Relaxed crystal structures

MgTi2Se3 (P63/mmc), relaxed in r2SCAN:
{"group": "P6_3/mmc", "cell": {"a": 3.758, "c": 19.142}, "sites": [["Mg", "2a", 0, 0, 0], ["Ti", "4f", "2/3", "1/3", 0.1693], ["Se", "4f", "1/3", "2/3", 0.0842], ["Se", "2b", 0, 0, 0.25]]}

NaTi2Se3 (P63/mmc), relaxed in r2SCAN:
{"group": "P6_3/mmc", "cell": {"a": 3.796, "c": 19.927}, "sites": [["Na", "2a", 0, 0, 0], ["Ti", "4f", "2/3", "1/3", 0.1717], ["Se", "4f", "1/3", "2/3", 0.099], ["Se", "2b", 0, 0, 0.25]]}
